Relaxed structures from a DFT study of an O vacancy in amorphous Ga-Zn oxide (Ga:Zn = 2:1)

They can include metastable forms and reference structures, such as a clean host or a free molecule. Learned potentials proposed many of the starting structures, and made any amorphous part.

A periodic cell (Ga48O95Zn24, charge +2), relaxed in r2SCAN:
167
Lattice="12.835 0 0 0 12.835 0 0 0 12.835" pbc="T T T"
Ga 4.969 2.151 0.019
Ga 9.113 8.023 0.055
O 6.749 2.461 0.342
Ga 10.92 3.219 0.305
O 9.231 3.679 0.319
O 1.423 9.981 0.267
O 3.728 8.275 0.377
O 9.032 0.361 0.508
O 11.611 12.183 0.519
O 2.933 5.484 0.64
O 9.336 9.845 0.633
Ga 1.909 1.415 0.781
O 5.622 5.948 0.805
O 10.832 7.289 0.878
Ga 3.261 9.962 0.901
O 0.665 7.058 0.999
Ga 0.264 11.206 1.126
O 3.647 1.695 1.196
Ga 7.613 1.191 1.463
Ga 4.072 6.843 1.464
O 8.495 7.025 1.516
O 6.308 12.768 1.557
O 11.996 9.834 1.905
Zn 10.681 0.401 1.986
O 11.129 2.505 2.006
Zn 1.57 5.596 1.966
Ga 6.844 6.578 2.025
Ga 0.017 8.238 2.243
Ga 10.197 10.031 2.282
O 1.081 1.7 2.465
O 5.511 7.802 2.535
Ga 10.096 6.937 2.611
O 3.626 10.576 2.612
O 0.036 4.793 2.714
O 8.181 2.218 2.843
O 5.007 3.793 2.845
O 1.035 11.676 2.791
Ga 12.678 3.015 2.919
O 9.784 11.699 2.9
Zn 5.074 12.03 2.877
Zn 3.759 2.288 3.062
Zn 9.629 3.446 3.141
O 3.146 6.33 3.077
O 1.532 8.676 3.225
Zn 6.787 3.479 3.385
O 7.246 5.434 3.422
O 9.538 8.681 3.367
O 10.218 5.297 3.55
O 11.818 7.344 3.466
Ga 2.092 10.361 3.648
Ga 0.548 0.368 3.705
O 11.559 0.572 3.892
O 4.527 0.748 3.878
Ga 4.071 4.92 3.921
Ga 5.605 8.998 3.903
O 6.102 10.762 4.005
O 2.741 3.62 4.143
Ga 12.106 5.74 4.313
Zn 2.068 7.329 4.482
Ga 10.068 12.07 4.687
O 12.66 3.029 4.776
O 7.008 8.067 4.859
Ga 6.767 6.19 5.022
Ga 8.669 8.938 4.981
O 1.002 5.712 5.146
O 4.196 8.998 5.088
O 6.694 2.691 5.215
O 9.725 3.147 5.179
Ga 5.428 1.329 5.336
Ga 1.378 3.853 5.31
O 4.966 5.84 5.268
O 8.619 10.786 5.309
O 1.263 0.486 5.38
O 1.948 10.548 5.46
Zn 11.285 1.887 5.621
Zn 9.644 5.06 5.565
Ga 6.882 11.28 5.611
O 9.462 0.636 5.801
O 11.336 11.328 5.81
Ga 8.314 2.147 5.9
O 6.658 0.188 6.142
O 11.311 5.801 6.064
O 7.901 5.445 6.223
Ga 3.829 10.493 6.154
Zn 0.346 11.728 6.194
Zn 4.382 7.429 6.275
O 4.055 2.088 6.386
O 2.443 7.432 6.407
O 3.94 12.298 6.413
Ga 2.712 0.813 6.477
O 9.477 8.415 6.498
O 12.516 8.571 6.607
Zn 10.938 9.683 6.768
Zn 1.455 9.117 6.989
O 5.796 10.533 7.001
O 1.81 4.013 7.067
Ga 1.78 5.889 7.181
Ga 11.822 7.038 7.319
O 11.783 1.073 7.394
Zn 10.271 12.703 7.46
O 8.138 2.925 7.716
Zn 5.479 12.412 7.745
O 3.166 9.95 7.844
Zn 4.819 2.974 7.9
Ga 7.511 4.784 7.901
O 5.283 7.472 7.942
O 0.622 10.927 8.008
O 1.837 0.476 8.125
Zn 8.801 7.917 8.232
O 5.719 4.59 8.309
O 0.423 6.374 8.36
Zn 5.102 9.313 8.425
O 10.593 10.912 8.472
O 8.637 12.817 8.647
Ga 0.17 1.129 8.733
O 10.75 7.718 8.657
Ga 2.358 11.495 8.691
O 5.962 1.298 8.757
O 2.894 5.756 8.765
Ga 4.726 6.038 8.93
O 8.136 6.212 8.87
Ga 7.776 1.588 8.981
Zn 2.103 3.64 8.987
O 4.114 12.203 9.305
O 3.614 2.581 9.407
O 8.088 9.628 9.445
Ga 12.209 10.984 9.375
Ga 9.032 11.204 9.503
O 0.416 2.715 9.608
Ga 4.475 1.098 9.94
Ga 1.37 6.481 10.014
O 12.461 12.705 10.106
Ga 11.309 7.951 10.343
O 5.176 9.438 10.379
O 2.048 10.894 10.429
O 2.198 8.025 10.631
O 12.311 9.585 10.597
O 8.41 2.115 10.651
O 4.826 6.354 10.748
Zn 8.142 6.524 10.735
O 1.595 4.769 10.812
Zn 3.965 11.007 10.865
Ga 6.959 9.458 10.957
O 12.597 6.859 11.054
O 9.809 11.856 11.075
Ga 0.224 3.433 11.272
O 7.252 4.852 11.327
O 9.825 7.478 11.267
Zn 4.058 8.026 11.316
Ga 1.252 9.468 11.276
Zn 9.705 0.948 11.413
O 5.026 0.793 11.63
O 7.241 11.082 11.839
Ga 12.43 0.247 11.934
O 11.525 1.914 11.872
O 7.402 7.984 11.927
Ga 7.926 3.312 11.992
O 4.507 3.717 11.952
Ga 5.601 5.246 11.967
Ga 2.765 4.268 12.187
O 12.042 4.508 12.448
O 1.542 2.864 12.52
Ga 8.887 11.422 12.637
O 4.202 11.087 12.707
Zn 5.804 12.09 12.681
Ga 12.153 6.382 12.788
O 1.191 12.803 12.82

A periodic cell (Ga48O95Zn24, charge +2), relaxed in HSE06:
167
Lattice="12.835 0 0 0 12.835 0 0 0 12.835" pbc="T T T"
Ga 4.968 2.154 0.01
Ga 9.109 8.028 0.054
O 6.749 2.448 0.32
Ga 10.928 3.214 0.297
O 9.242 3.668 0.292
O 1.422 9.991 0.257
O 3.726 8.28 0.385
O 9.027 0.352 0.516
O 11.629 12.189 0.518
O 2.93 5.491 0.639
O 9.336 9.848 0.634
Ga 1.912 1.426 0.781
O 5.621 5.96 0.804
O 10.817 7.268 0.873
Ga 3.259 9.968 0.895
O 0.644 7.053 1.001
Ga 0.262 11.2 1.127
O 3.645 1.719 1.19
Ga 7.61 1.194 1.456
Ga 4.071 6.846 1.464
O 8.487 7.047 1.523
O 6.307 12.774 1.56
O 11.991 9.825 1.89
Zn 10.688 0.392 1.987
O 11.14 2.517 2.001
Zn 1.566 5.606 1.965
Ga 6.842 6.585 2.023
Ga 0.011 8.238 2.241
Ga 10.197 10.026 2.281
O 1.081 1.7 2.463
O 5.512 7.803 2.538
Ga 10.091 6.937 2.607
O 3.602 10.589 2.603
O 0.047 4.787 2.732
O 8.178 2.237 2.818
O 1.013 11.67 2.796
Ga 12.682 3.013 2.925
O 5.01 3.801 2.853
O 9.802 11.69 2.911
Zn 5.076 12.033 2.885
Zn 3.769 2.296 3.061
Zn 9.642 3.441 3.136
O 3.15 6.329 3.075
O 1.517 8.677 3.229
Zn 6.788 3.484 3.39
O 7.245 5.442 3.416
O 9.545 8.681 3.371
O 10.218 5.303 3.549
O 11.812 7.343 3.457
Ga 2.08 10.36 3.641
Ga 0.546 0.373 3.702
O 11.562 0.579 3.888
O 4.532 0.756 3.882
Ga 4.075 4.926 3.921
Ga 5.61 8.99 3.908
O 6.094 10.752 4.006
O 2.754 3.63 4.161
Ga 12.101 5.75 4.309
Zn 2.063 7.324 4.478
Ga 10.057 12.068 4.694
O 12.685 3.011 4.777
O 7.018 8.065 4.853
Ga 6.776 6.191 5.016
Ga 8.671 8.944 4.977
O 0.99 5.718 5.143
O 4.205 8.995 5.091
O 6.707 2.668 5.21
O 9.735 3.144 5.177
Ga 5.431 1.323 5.341
Ga 1.379 3.872 5.306
O 4.979 5.846 5.255
O 8.602 10.787 5.295
O 1.27 0.465 5.372
O 1.948 10.532 5.452
Zn 11.297 1.886 5.625
Zn 9.652 5.056 5.564
Ga 6.867 11.27 5.611
O 9.455 0.638 5.8
O 11.326 11.34 5.817
Ga 8.327 2.156 5.902
O 6.639 0.169 6.144
O 11.312 5.812 6.062
O 7.903 5.441 6.219
Ga 3.824 10.482 6.154
Zn 0.349 11.714 6.19
Zn 4.383 7.421 6.273
O 4.062 2.066 6.397
O 2.445 7.42 6.403
O 3.926 12.282 6.409
Ga 2.711 0.801 6.472
O 9.47 8.436 6.499
O 12.514 8.572 6.628
Zn 10.941 9.688 6.775
Zn 1.459 9.111 6.985
O 5.789 10.525 6.999
O 1.812 4.027 7.063
Ga 1.786 5.892 7.194
Ga 11.827 7.035 7.324
O 11.775 1.092 7.412
Zn 10.274 12.709 7.462
O 8.134 2.927 7.715
Zn 5.466 12.407 7.739
O 3.162 9.951 7.842
Zn 4.828 2.963 7.91
Ga 7.509 4.787 7.897
O 5.267 7.467 7.947
O 0.621 10.933 8.009
O 1.83 0.474 8.117
Zn 8.807 7.914 8.23
O 5.72 4.594 8.302
O 0.43 6.378 8.364
Zn 5.098 9.307 8.427
O 10.599 10.919 8.486
Ga 0.17 1.128 8.739
O 10.752 7.705 8.659
Ga 2.356 11.496 8.685
O 8.646 12.822 8.653
O 5.968 1.293 8.767
O 2.895 5.757 8.773
Ga 4.725 6.033 8.936
O 8.138 6.207 8.868
Ga 7.781 1.587 8.98
Zn 2.103 3.635 8.985
O 4.106 12.209 9.3
O 3.617 2.575 9.406
Ga 12.217 10.986 9.377
O 8.086 9.645 9.454
Ga 9.037 11.211 9.505
O 0.418 2.71 9.616
Ga 4.478 1.095 9.938
Ga 1.368 6.48 10.021
O 12.47 12.702 10.111
Ga 11.31 7.949 10.342
O 5.179 9.436 10.381
O 2.045 10.885 10.417
O 8.412 2.116 10.644
O 2.192 8.019 10.644
O 12.317 9.579 10.586
O 4.829 6.349 10.749
Zn 8.157 6.513 10.738
O 1.6 4.77 10.815
Zn 3.959 11.002 10.854
Ga 6.959 9.464 10.959
O 12.592 6.855 11.054
O 9.793 11.858 11.082
Ga 0.233 3.441 11.271
O 7.251 4.852 11.34
O 9.831 7.487 11.27
Zn 4.058 8.019 11.322
Ga 1.25 9.468 11.272
Zn 9.704 0.95 11.421
O 5.01 0.794 11.63
Ga 12.445 0.252 11.936
O 11.528 1.906 11.875
O 7.414 7.989 11.916
O 7.234 11.075 11.857
Ga 7.928 3.309 11.983
O 4.504 3.727 11.961
Ga 5.602 5.248 11.972
Ga 2.765 4.274 12.193
O 12.043 4.505 12.441
O 1.543 2.873 12.522
Ga 8.877 11.42 12.639
O 4.202 11.077 12.695
Zn 5.795 12.091 12.69
Ga 12.141 6.379 12.783
O 1.199 12.818 12.82

A periodic cell (Ga48O95Zn24, charge +2), relaxed in r2SCAN:
167
Lattice="12.835 0 0 0 12.835 0 0 0 12.835" pbc="T T T"
Ga 4.97 2.208 0.033
Ga 9.145 8.014 0.039
O 1.222 12.804 0.016
Ga 11.041 3.207 0.333
O 1.416 9.973 0.281
O 6.744 2.543 0.352
O 3.765 8.316 0.375
O 11.624 12.187 0.506
O 2.945 5.537 0.604
O 9.399 9.829 0.605
O 9.018 0.302 0.658
Ga 1.925 1.441 0.781
O 10.834 7.267 0.841
O 5.632 5.986 0.873
Ga 3.266 9.995 0.891
O 0.688 7.079 1.001
Ga 0.287 11.225 1.129
O 3.652 1.759 1.209
Ga 7.607 1.263 1.47
Ga 4.081 6.891 1.472
O 8.52 6.976 1.489
O 6.217 0.099 1.605
O 12.031 9.839 1.914
Zn 10.685 0.369 1.998
Zn 1.605 5.609 1.956
O 11.153 2.567 2.053
Ga 6.86 6.653 2.066
Ga 0.067 8.259 2.254
Ga 10.233 10.002 2.263
O 1.102 1.724 2.477
O 5.532 7.883 2.548
Ga 10.115 6.931 2.594
O 3.658 10.591 2.612
O 0.08 4.812 2.728
O 8.178 2.317 2.826
O 1.064 11.688 2.788
O 5.003 3.862 2.868
O 9.823 11.648 2.917
Zn 5.05 12.099 2.923
Ga 12.721 3.039 2.966
Zn 3.749 2.36 3.067
O 3.168 6.366 3.076
Zn 9.686 3.414 3.217
O 1.568 8.695 3.244
O 9.524 8.665 3.331
Zn 6.788 3.561 3.382
O 11.827 7.357 3.442
O 10.244 5.295 3.546
O 7.26 5.511 3.472
Ga 0.574 0.374 3.701
Ga 2.129 10.385 3.66
O 11.581 0.564 3.873
O 4.447 0.802 3.912
Ga 5.608 9.081 3.911
Ga 4.087 4.982 3.967
O 6.134 10.837 4.003
O 2.743 3.69 4.17
Ga 12.134 5.764 4.304
Zn 2.112 7.352 4.503
Ga 10.105 12.031 4.686
O 12.676 3.055 4.823
O 7 8.128 4.887
Ga 8.671 8.962 4.942
Ga 6.766 6.254 5.067
O 4.235 9.068 5.13
O 6.667 2.758 5.196
O 9.698 3.124 5.206
O 1.009 5.768 5.165
Ga 5.393 1.396 5.336
Ga 1.387 3.918 5.35
O 4.971 5.913 5.322
O 8.638 10.786 5.321
O 1.249 0.495 5.389
Zn 9.652 5.033 5.533
O 1.95 10.588 5.457
Zn 11.284 1.881 5.638
Ga 6.921 11.36 5.601
O 9.491 0.617 5.745
Ga 8.257 2.046 5.835
O 11.32 11.306 5.874
O 11.32 5.791 6.05
O 6.714 0.292 6.074
Ga 3.83 10.505 6.244
Zn 0.346 11.717 6.194
O 7.958 5.57 6.289
O 4.018 2.111 6.402
O 2.533 7.462 6.407
Zn 4.47 7.563 6.38
O 9.514 8.372 6.417
O 3.992 12.321 6.381
Ga 2.713 0.794 6.469
O 12.558 8.573 6.605
Zn 10.941 9.638 6.844
Zn 1.473 9.146 7.007
O 5.88 10.603 7.017
O 1.924 4.075 7.087
Ga 1.955 5.935 7.238
Ga 11.974 6.986 7.278
O 11.747 1.056 7.401
Zn 10.263 12.644 7.431
O 8.107 2.846 7.636
Zn 9 7.243 7.797
O 3.061 9.997 7.847
Zn 5.452 12.424 7.758
Zn 4.736 3.006 7.926
Ga 7.499 4.634 7.854
O 5.522 7.526 7.962
O 0.532 10.972 8.028
O 1.825 0.48 8.118
O 5.719 4.589 8.303
O 0.53 6.36 8.355
Zn 5.971 9.334 8.506
O 10.501 10.855 8.545
O 8.568 12.778 8.501
O 10.805 7.584 8.58
Ga 0.144 1.106 8.729
O 5.884 1.29 8.704
Ga 2.294 11.496 8.712
O 3.022 5.877 8.809
Ga 7.708 1.516 8.89
O 8.258 5.942 8.906
Ga 4.851 6.117 8.948
Zn 2.061 3.605 8.99
O 4.068 12.216 9.314
Ga 12.142 10.985 9.398
O 3.592 2.605 9.464
O 7.729 9.893 9.528
Ga 8.925 11.278 9.525
O 0.396 2.708 9.576
Ga 4.438 1.094 9.952
Ga 1.405 6.49 10.035
O 12.432 12.698 10.115
Ga 11.308 7.925 10.277
O 5.175 9.426 10.402
O 2 10.909 10.452
O 8.217 2.032 10.557
O 12.288 9.559 10.583
Zn 8.144 6.598 10.681
O 2.189 8.028 10.684
O 1.615 4.755 10.771
O 4.962 6.417 10.764
Zn 3.952 10.945 10.806
O 12.596 6.849 11.025
O 9.64 11.995 11.099
O 9.808 7.55 11.2
Ga 6.869 9.528 11.175
Ga 0.243 3.384 11.278
Zn 4.053 8.038 11.296
Ga 1.227 9.474 11.288
O 7.354 4.953 11.491
O 5.034 0.859 11.636
Zn 9.576 1.106 11.622
Ga 12.473 0.243 11.933
O 11.773 1.965 11.913
Ga 7.839 3.276 11.862
O 4.557 3.787 11.953
Ga 5.652 5.311 12.031
O 7.418 7.985 11.955
O 7.153 11.064 12.139
Ga 2.8 4.304 12.159
O 1.603 2.895 12.514
O 12.055 4.544 12.451
O 4.13 11.144 12.663
Ga 8.866 11.43 12.698
O 9.357 2.928 12.755
Ga 12.193 6.408 12.774
Zn 5.698 12.175 12.768

A periodic cell (Ga48O95Zn24, charge +2), relaxed in HSE06:
167
Lattice="12.835 0 0 0 12.835 0 0 0 12.835" pbc="T T T"
Ga 4.97 2.21 0.024
Ga 9.143 8.019 0.041
O 1.234 12.816 0.022
O 6.747 2.525 0.337
Ga 11.051 3.197 0.319
O 1.415 9.984 0.27
O 3.765 8.321 0.384
O 11.641 12.199 0.505
O 2.947 5.548 0.6
O 9.398 9.831 0.612
O 9.008 0.29 0.668
Ga 1.93 1.453 0.782
O 10.819 7.246 0.839
O 5.634 5.997 0.871
Ga 3.262 10.002 0.882
O 0.668 7.076 1
Ga 0.285 11.223 1.128
O 3.654 1.778 1.205
Ga 7.6 1.256 1.471
Ga 4.083 6.895 1.472
O 8.513 7.002 1.501
O 6.217 0.093 1.604
O 12.025 9.832 1.896
Zn 10.688 0.357 2
O 11.161 2.588 2.045
Zn 1.605 5.623 1.952
Ga 6.858 6.656 2.068
Ga 0.062 8.259 2.251
Ga 10.234 9.997 2.266
O 1.1 1.727 2.474
Ga 10.111 6.932 2.592
O 5.535 7.882 2.553
O 3.628 10.61 2.599
O 0.092 4.81 2.743
O 8.179 2.337 2.798
O 1.035 11.684 2.794
O 5.008 3.87 2.877
O 9.841 11.64 2.929
Zn 5.049 12.098 2.928
Ga 12.724 3.042 2.968
Zn 3.762 2.367 3.069
O 3.175 6.367 3.073
Zn 9.698 3.412 3.211
O 1.554 8.695 3.245
O 9.534 8.666 3.341
Zn 6.79 3.564 3.387
O 11.822 7.358 3.432
O 10.245 5.302 3.545
O 7.262 5.515 3.469
Ga 0.568 0.382 3.697
Ga 2.112 10.386 3.65
O 11.58 0.581 3.87
O 4.46 0.809 3.912
Ga 5.614 9.07 3.919
Ga 4.092 4.988 3.967
O 6.125 10.825 4.003
O 2.758 3.699 4.187
Ga 12.132 5.775 4.298
Zn 2.11 7.349 4.498
Ga 10.083 12.029 4.697
O 12.7 3.048 4.822
O 7.01 8.122 4.883
Ga 8.674 8.964 4.944
Ga 6.777 6.252 5.064
O 4.242 9.064 5.133
O 6.684 2.726 5.187
O 9.713 3.123 5.201
O 0.999 5.777 5.157
Ga 5.398 1.383 5.343
Ga 1.391 3.94 5.345
O 4.985 5.916 5.313
O 8.619 10.785 5.311
O 1.251 0.477 5.38
O 1.945 10.571 5.448
Zn 9.665 5.03 5.531
Zn 11.301 1.88 5.639
Ga 6.902 11.345 5.605
O 9.475 0.618 5.744
Ga 8.278 2.065 5.838
O 11.304 11.319 5.881
O 11.324 5.802 6.047
O 6.686 0.264 6.091
Ga 3.821 10.495 6.241
Zn 0.343 11.703 6.189
O 7.963 5.562 6.285
O 4.023 2.09 6.41
O 2.535 7.452 6.405
Zn 4.472 7.554 6.377
O 9.503 8.39 6.429
O 3.974 12.307 6.371
Ga 2.708 0.785 6.463
O 12.55 8.575 6.628
Zn 10.939 9.645 6.851
Zn 1.474 9.138 7.001
O 5.866 10.591 7.017
O 1.925 4.091 7.083
Ga 1.967 5.94 7.255
Ga 11.98 6.982 7.284
O 11.737 1.075 7.416
Zn 10.263 12.653 7.434
O 8.103 2.85 7.634
Zn 5.433 12.423 7.746
Zn 9.012 7.245 7.807
O 3.047 10.004 7.842
Zn 4.743 2.998 7.932
Ga 7.499 4.64 7.853
O 5.514 7.521 7.966
O 0.524 10.983 8.03
O 1.814 0.479 8.108
O 5.722 4.592 8.294
O 0.54 6.369 8.36
Zn 5.964 9.329 8.51
O 8.578 12.786 8.513
O 10.811 7.562 8.588
O 10.503 10.862 8.559
Ga 0.14 1.108 8.733
O 5.883 1.286 8.709
Ga 2.285 11.5 8.705
O 3.029 5.884 8.817
Ga 7.703 1.516 8.882
O 8.256 5.94 8.905
Zn 2.058 3.598 8.985
Ga 4.856 6.113 8.953
O 4.056 12.224 9.309
Ga 12.146 10.989 9.403
O 3.592 2.6 9.461
O 7.725 9.907 9.533
Ga 8.925 11.282 9.526
O 0.399 2.708 9.58
Ga 4.438 1.092 9.949
Ga 1.404 6.489 10.043
O 12.436 12.698 10.122
Ga 11.312 7.922 10.279
O 5.176 9.421 10.407
O 1.994 10.901 10.439
O 8.199 2.035 10.546
O 12.292 9.554 10.573
Zn 8.17 6.577 10.693
O 2.185 8.024 10.696
O 1.622 4.758 10.774
O 4.971 6.411 10.766
Zn 3.946 10.941 10.791
O 12.595 6.849 11.028
O 9.619 11.991 11.108
O 9.82 7.55 11.21
Ga 6.868 9.528 11.173
Ga 0.254 3.388 11.28
Zn 4.054 8.029 11.303
Ga 1.225 9.474 11.283
O 7.361 4.948 11.512
O 5.022 0.861 11.635
Zn 9.544 1.093 11.616
Ga 12.494 0.252 11.936
O 11.813 1.972 11.92
Ga 7.843 3.269 11.859
O 7.434 7.991 11.944
O 4.559 3.795 11.962
Ga 5.658 5.313 12.036
O 7.147 11.053 12.149
Ga 2.804 4.312 12.162
O 12.052 4.543 12.445
O 1.613 2.907 12.516
O 4.132 11.132 12.647
O 9.378 2.904 12.711
Ga 8.852 11.424 12.706
Ga 12.181 6.403 12.77
Zn 5.691 12.173 12.766

A periodic cell (Ga48O95Zn24, charge +2), relaxed in r2SCAN:
167
Lattice="12.835 0 0 0 12.835 0 0 0 12.835" pbc="T T T"
Ga 4.927 2.153 0.012
Ga 12.306 6.513 0.046
Ga 10.925 3.305 0.229
Ga 9.161 8.026 0.189
O 1.429 10.035 0.161
O 3.677 8.303 0.288
O 6.656 2.516 0.525
O 9.216 3.801 0.469
O 11.619 12.184 0.584
O 9.022 0.354 0.677
Ga 1.855 1.513 0.675
O 2.912 5.463 0.661
O 9.405 9.868 0.755
Ga 3.252 10.021 0.826
O 5.58 5.904 0.863
O 10.857 7.252 0.939
Ga 0.342 11.261 1.088
O 3.59 1.753 1.191
O 0.753 7.18 1.232
Ga 4.02 6.888 1.356
Ga 7.544 1.145 1.537
O 6.348 12.634 1.565
O 8.508 7.095 1.705
O 11.013 2.572 1.933
Zn 10.696 0.483 2.011
Zn 1.567 5.537 1.992
Ga 6.82 6.656 2.01
O 12.155 9.88 2.033
O 1.079 1.878 2.337
Ga 10.354 10.094 2.34
O 5.481 7.89 2.433
O 3.691 10.584 2.539
O 1.295 11.931 2.54
Ga 0.198 8.349 2.586
Zn 9.364 3.632 2.697
Ga 10.273 6.93 2.71
O 0.094 4.68 2.764
O 7.993 2.287 2.893
Zn 5.101 11.981 2.899
Ga 12.476 2.888 3.025
O 9.961 11.757 3.038
Zn 3.457 2.064 3.144
O 3.216 6.457 3.083
Zn 6.446 3.298 3.438
O 4.513 3.64 3.415
O 9.896 5.313 3.477
O 6.546 5.439 3.464
O 9.815 8.697 3.456
O 12.047 7.152 3.609
Ga 0.733 0.475 3.681
O 4.879 0.882 3.711
O 1.549 9.121 3.666
O 11.806 0.977 3.814
Ga 2.27 10.878 3.785
Ga 4.49 5.347 3.871
Ga 5.629 8.939 3.882
O 6.143 10.671 3.984
Ga 12.553 5.529 4.461
Zn 2.542 7.708 4.5
O 2.076 1.771 4.72
O 7.105 8.018 4.765
Ga 9.86 11.975 4.839
O 12.507 3.32 4.887
Ga 8.763 8.849 4.955
O 4.249 8.838 5.135
O 3.593 11.684 5.145
O 1.199 12.163 5.095
O 9.719 3.146 5.171
O 1.492 5.26 5.191
Ga 6.794 6.216 5.186
Ga 5.514 1.315 5.341
O 8.563 10.667 5.334
O 6.668 2.755 5.354
Zn 9.797 5.037 5.442
Ga 1.425 3.369 5.488
O 4.982 5.981 5.515
Zn 11.208 1.94 5.575
Ga 6.854 11.215 5.572
O 9.314 0.619 5.855
Ga 8.333 2.25 5.927
Ga 2.738 0.417 5.961
O 11.495 5.752 6.025
O 11.134 11.387 5.977
O 6.579 0.055 6.153
O 8.037 5.496 6.284
Ga 4.145 10.34 6.253
O 2.336 7.422 6.406
O 4.162 1.546 6.536
O 9.512 8.349 6.514
Zn 4.252 7.436 6.64
Zn 12.804 12.21 6.608
O 12.454 8.596 6.725
Zn 10.894 9.711 6.909
O 5.843 10.469 7.035
Ga 1.915 5.641 7.128
Zn 1.35 9.067 7.136
O 11.879 1.041 7.232
O 1.981 3.691 7.182
Ga 11.944 6.958 7.338
O 2.874 10.144 7.531
Zn 9.991 12.738 7.572
O 1.91 0.376 7.656
O 8.189 2.91 7.745
Zn 4.699 2.852 7.933
Ga 7.482 4.644 7.901
Zn 8.977 7.31 7.958
O 5.551 7.447 7.999
Zn 6.008 12.458 8.032
O 0.405 10.985 8.101
O 5.672 4.506 8.243
O 0.521 6.205 8.284
Zn 1.831 2.278 8.54
O 3.041 6.003 8.616
Zn 6.11 9.18 8.559
O 10.37 10.934 8.568
Ga 2.209 11.592 8.575
O 10.806 7.455 8.707
O 7.93 12.498 8.691
O 6.041 1.512 8.851
Ga 11.781 1.456 9.042
Ga 4.842 6.003 8.951
O 8.134 6.002 8.968
Ga 7.935 1.598 9.106
O 4.264 12.183 9.127
O 9.97 1.22 9.161
O 3.48 2.4 9.455
Ga 12.007 11.074 9.461
O 0.143 2.726 9.575
O 7.802 9.587 9.567
Ga 8.793 11.14 9.613
Ga 4.562 1.037 9.929
Ga 1.495 6.517 9.876
O 12.279 12.776 10.172
O 2.085 10.977 10.309
Ga 11.324 7.933 10.382
O 5.22 9.359 10.385
O 2.192 8.136 10.463
O 12.263 9.618 10.584
Zn 4.024 10.946 10.645
O 1.669 4.92 10.787
O 4.823 6.337 10.768
Zn 8.211 6.53 10.81
O 8.17 2.055 10.901
Ga 0.317 3.666 11.145
O 12.692 6.963 11.126
O 9.65 11.791 11.132
Zn 9.701 0.927 11.206
Zn 4.001 8.041 11.214
Ga 6.881 9.39 11.242
Ga 1.243 9.566 11.164
O 9.806 7.601 11.314
O 7.306 4.886 11.454
O 5.043 0.787 11.652
O 11.365 1.925 11.875
O 4.543 3.736 11.931
Ga 12.342 0.325 11.994
Ga 5.631 5.264 11.992
Ga 2.812 4.317 12.103
O 7.41 7.895 12.116
O 7.204 10.995 12.061
Ga 7.878 3.32 12.176
O 1.574 2.922 12.347
O 12.08 4.6 12.417
O 4.164 11.049 12.521
O 1.163 0.058 12.705
Zn 5.719 12.08 12.701
Ga 8.853 11.454 12.778
